Li2NbSe2 (Fmm2)

This crystal was modelled from Li2VSe2 (P-4m2; itself a randomly generated crystal) by replacing V by Cr, then replacing Cr by Nb, then rearranging the Li and Nb atoms into a pattern of space group Fmm2.

VASP relaxed the cell in r2SCAN, with PBE PAW potentials (Li_sv, Se, Nb_sv), a 520 eV cutoff, Gaussian smearing of 0.1 eV. A copy was also relaxed with PBEsol (GPAW) and the machine-learned potential SevenNet-0.

Computing times, on virtual CPUs of a shared Intel Xeon server
Method | k-points | One run
r2SCAN (VASP) | 6×6×6 | not given
r2SCAN (GPAW) | 6×6×6 | 2.7 min on 8 CPUs
PBEsol (GPAW) | 6×6×6 | 2.6 min on 2 CPUs
MS2 (GPAW) | 6×6×6 | 12 min on 2 CPUs
SevenNet-0 | n/a | under 1 s on 1 CPU
One run is the wall time to compute the 10-atom cell from scratch, at fixed geometry with those k-points, plus any analysis of its bands, orbitals and charges, which differs between methods.

The density of states is a broadened average over interpolated bands, and can be 20% or more from the value at the Fermi level itself.

The crystal is orthorhombic, Fmm2 (No. 42), with a = 8.266 Å, b = 8.543 Å, c = 11.704 Å. Its sites are Li 4a (0, 0, 0.7577), 4a (0, 0, 0.9952), 8b (1/4, 1/4, 0.2460); Nb 4a (0, 0, 0.2502), 4a (0, 0, 0.4998); Se 8d (0.252, 0, 0.1261), 8c (0, 0.245, 0.3765).

Property | r2SCAN | PBEsol | SevenNet-0
Formation energy (eV/atom) | −0.807 | −0.650 | −0.722
Volume per atom (Å³) | 20.66 | 20.28 | 21.32
Density of states within 0.4 eV of E_F (states/eV per atom) | 0.63 | 0.62 | n/a

It has no band gap in r2SCAN, and the states at the Fermi level are mainly Nb d.

At 0 K, SevenNet-0 finds almost no stiffness against one strain.